Relaxed surfaces of Cr9CoB6 (I4/m)

Miller indices refer to the conventional cell with roughly a = 5.4 Å, c = 10.0 Å. A slab's termination, or an adsorbate's site, needn't be the most stable one. Unless it was free, the lattice is the bulk crystal's, which may come from another functional.

A (001) slab (12 B, 2 Co and 18 Cr atoms, net moment 8.2 μB), relaxed in r2SCAN with the first 16 atoms held:
32
Lattice="5.3954 0 0 0 5.3954 0 0 0 23.3243" pbc="T T F"
B 0 0 6.235
B 2.698 2.698 6.314
Cr 1.726 0.949 6.939
Cr 4.446 1.726 6.939
Cr 0.949 3.669 6.939
Cr 3.669 4.446 6.939
Cr 0 0 8.432
B 3.319 0.65 8.432
B 0.65 2.077 8.432
Co 2.698 2.698 8.432
B 4.745 3.319 8.432
B 2.077 4.745 8.432
Cr 1.756 0.922 9.908
Cr 4.474 1.756 9.908
Cr 0.922 3.64 9.908
Cr 3.64 4.474 9.908
B 0 0 10.925
B 2.698 2.698 10.969
Cr 3.622 0.933 11.985
Cr 0.933 1.773 11.985
Cr 4.463 3.622 11.985
Cr 1.773 4.463 11.985
Co 0 0 13.417
Cr 2.698 2.698 13.397
B 2.053 0.612 13.505
B 4.784 2.053 13.505
B 0.612 3.343 13.505
B 3.343 4.784 13.505
Cr 3.659 0.966 14.999
Cr 0.966 1.737 14.999
Cr 4.429 3.659 14.999
Cr 1.737 4.429 14.999

A (001) slab (12 B, 2 Co and 18 Cr atoms, net moment 8.4 μB), relaxed in r2SCAN with the first 16 atoms held:
32
Lattice="5.3954 0 0 0 5.3954 0 0 0 23.3243" pbc="T T F"
Cr 3.66 0.965 5.829
Cr 0.965 1.736 5.829
Cr 4.43 3.66 5.829
Cr 1.736 4.43 5.829
B 2.052 0.61 7.323
B 4.785 2.052 7.323
B 0.61 3.343 7.323
B 3.343 4.785 7.323
Co 0 0 7.418
Cr 2.698 2.698 7.425
Cr 3.619 0.942 8.843
Cr 0.942 1.776 8.843
Cr 4.453 3.619 8.843
Cr 1.776 4.453 8.843
B 0 0 9.908
B 2.698 2.698 9.851
Cr 1.764 0.918 10.919
Cr 4.477 1.764 10.919
Cr 0.918 3.631 10.919
Cr 3.631 4.477 10.919
Cr 0 0 12.29
Co 2.698 2.698 12.318
B 3.309 0.644 12.431
B 0.644 2.087 12.431
B 4.751 3.309 12.431
B 2.087 4.751 12.431
Cr 1.718 0.962 13.877
Cr 4.434 1.718 13.877
Cr 0.962 3.678 13.877
Cr 3.678 4.434 13.877
B 0 0 14.538
B 2.698 2.698 14.49

A (001) slab with F added as an adsorbate (24 B, 4 Co, 36 Cr and 1 F atoms, net moment 14.8 μB), relaxed in r2SCAN with the first 32 atoms held:
65
Lattice="5.3954 5.3954 0 -5.3954 5.3954 0 0 0 23.3243" pbc="T T F"
B 0 0 6.235
B 0 5.395 6.235
B -2.698 2.698 6.314
B 2.698 2.698 6.314
Cr -0.949 1.726 6.939
Cr 0.949 3.669 6.939
Cr -1.726 4.446 6.939
Cr 3.669 4.446 6.939
Cr -3.669 6.345 6.939
Cr 1.726 6.345 6.939
Cr -0.949 7.121 6.939
Cr 0.949 9.065 6.939
Cr 0 0 8.432
B 0.65 2.077 8.432
Co -2.698 2.698 8.432
Co 2.698 2.698 8.432
B -0.65 3.319 8.432
B -3.319 4.745 8.432
B 2.077 4.745 8.432
Cr 0 5.395 8.432
B -2.077 6.046 8.432
B 3.319 6.046 8.432
B 0.65 7.472 8.432
B -0.65 8.714 8.432
Cr -0.922 1.756 9.908
Cr 0.922 3.64 9.908
Cr -1.756 4.474 9.908
Cr 3.64 4.474 9.908
Cr -3.64 6.317 9.908
Cr 1.756 6.317 9.908
Cr -0.922 7.151 9.908
Cr 0.922 9.035 9.908
B 0.001 5.401 10.929
B 5.395 5.394 10.921
B 2.699 2.7 10.963
B 2.694 8.093 10.965
Cr 0.94 1.762 11.987
Cr -0.949 3.624 11.981
Cr -3.627 4.46 11.989
Cr 1.784 4.472 11.983
Cr -1.79 6.328 11.983
Cr 3.622 6.328 11.986
Cr 0.936 7.179 11.981
Cr -0.934 9.027 11.99
Co 0.009 0.01 13.436
Cr -2.699 2.698 13.424
B 0.608 3.351 13.42
Co -0.001 5.399 13.388
Cr -2.687 8.094 13.378
B -0.616 2.039 13.484
B -2.059 4.783 13.521
B 3.349 4.789 13.512
B -3.345 6.005 13.521
B 2.054 6.002 13.514
B -0.61 7.449 13.502
B 0.611 8.741 13.512
Cr 0.965 1.835 14.94
Cr -0.921 3.642 14.949
Cr 1.721 4.381 14.933
Cr -3.664 4.433 15.024
Cr -1.741 6.362 14.995
Cr 3.656 6.355 15.018
Cr 0.966 7.118 15
Cr -0.971 9.051 15.004
F 0.642 3.28 16.35

A (001) slab with F added as an adsorbate (24 B, 4 Co, 36 Cr and 1 F atoms, net moment 14.9 μB), relaxed in r2SCAN with the first 32 atoms held:
65
Lattice="5.3954 5.3954 0 -5.3954 5.3954 0 0 0 23.3243" pbc="T T F"
B 0 0 6.235
B 0 5.395 6.235
B -2.698 2.698 6.314
B 2.698 2.698 6.314
Cr -0.949 1.726 6.939
Cr 0.949 3.669 6.939
Cr -1.726 4.446 6.939
Cr 3.669 4.446 6.939
Cr -3.669 6.345 6.939
Cr 1.726 6.345 6.939
Cr -0.949 7.121 6.939
Cr 0.949 9.065 6.939
Cr 0 0 8.432
B 0.65 2.077 8.432
Co -2.698 2.698 8.432
Co 2.698 2.698 8.432
B -0.65 3.319 8.432
B -3.319 4.745 8.432
B 2.077 4.745 8.432
Cr 0 5.395 8.432
B -2.077 6.046 8.432
B 3.319 6.046 8.432
B 0.65 7.472 8.432
B -0.65 8.714 8.432
Cr -0.922 1.756 9.908
Cr 0.922 3.64 9.908
Cr -1.756 4.474 9.908
Cr 3.64 4.474 9.908
Cr -3.64 6.317 9.908
Cr 1.756 6.317 9.908
Cr -0.922 7.151 9.908
Cr 0.922 9.035 9.908
B -5.393 5.397 10.925
B -0.003 5.394 10.925
B -2.696 2.7 10.965
B 2.696 2.696 10.965
Cr 0.932 1.778 11.988
Cr -0.932 3.617 11.988
Cr -3.62 4.46 11.984
Cr 1.764 4.45 11.995
Cr -1.775 6.331 11.984
Cr 3.632 6.34 11.995
Cr 0.93 7.174 11.973
Cr -0.93 9.012 11.973
Co 0.001 0.003 13.41
Cr -2.696 2.7 13.404
Co -0.001 5.393 13.41
Cr -2.699 8.09 13.404
B -0.61 2.057 13.529
B 0.61 3.338 13.529
B -2.051 4.783 13.507
B 3.359 4.779 13.454
B -3.344 6.007 13.507
B 2.036 6.012 13.454
B -0.614 7.446 13.499
B 0.614 8.74 13.499
Cr 1.811 4.474 14.939
Cr 3.584 6.317 14.939
Cr 0.964 1.735 15.021
Cr -0.964 3.66 15.021
Cr -3.659 4.428 14.995
Cr -1.736 6.363 14.995
Cr 0.956 7.136 14.972
Cr -0.956 9.05 14.972
F 2.698 5.395 16.468

A (001) slab (24 B, 4 Co and 36 Cr atoms, net moment 16.6 μB), relaxed in r2SCAN with the first 32 atoms held:
64
Lattice="5.3954 5.3954 0 -5.3954 5.3954 0 0 0 23.3243" pbc="T T F"
B 0 0 6.235
B 0 5.395 6.235
B -2.698 2.698 6.314
B 2.698 2.698 6.314
Cr -0.949 1.726 6.939
Cr 0.949 3.669 6.939
Cr -1.726 4.446 6.939
Cr 3.669 4.446 6.939
Cr -3.669 6.345 6.939
Cr 1.726 6.345 6.939
Cr -0.949 7.121 6.939
Cr 0.949 9.065 6.939
Cr 0 0 8.432
B 0.65 2.077 8.432
Co -2.698 2.698 8.432
Co 2.698 2.698 8.432
B -0.65 3.319 8.432
B -3.319 4.745 8.432
B 2.077 4.745 8.432
Cr 0 5.395 8.432
B -2.077 6.046 8.432
B 3.319 6.046 8.432
B 0.65 7.472 8.432
B -0.65 8.714 8.432
Cr -0.922 1.756 9.908
Cr 0.922 3.64 9.908
Cr -1.756 4.474 9.908
Cr 3.64 4.474 9.908
Cr -3.64 6.317 9.908
Cr 1.756 6.317 9.908
Cr -0.922 7.151 9.908
Cr 0.922 9.035 9.908
B 0 -0.001 10.924
B 0 5.396 10.926
B -2.698 2.698 10.966
B 2.698 2.698 10.967
Cr 0.934 1.772 11.984
Cr -0.933 3.622 11.983
Cr -3.623 4.463 11.985
Cr 1.773 4.462 11.985
Cr -1.774 6.328 11.984
Cr 3.623 6.329 11.986
Cr 0.932 7.17 11.983
Cr -0.933 9.019 11.985
Co 0 0 13.419
Cr 2.699 2.698 13.395
Co -0.001 5.395 13.415
Cr 2.696 8.093 13.398
B -0.611 2.053 13.505
B 0.612 3.341 13.503
B -2.053 4.783 13.505
B 3.344 4.784 13.505
B -3.343 6.007 13.506
B 2.052 6.006 13.505
B -0.611 7.448 13.505
B 0.61 8.739 13.505
Cr 0.967 1.74 14.999
Cr -0.965 3.658 14.998
Cr -3.66 4.429 15
Cr 1.738 4.429 14.996
Cr -1.736 6.36 14.998
Cr 3.659 6.361 15.001
Cr 0.966 7.131 14.998
Cr -0.967 9.053 15
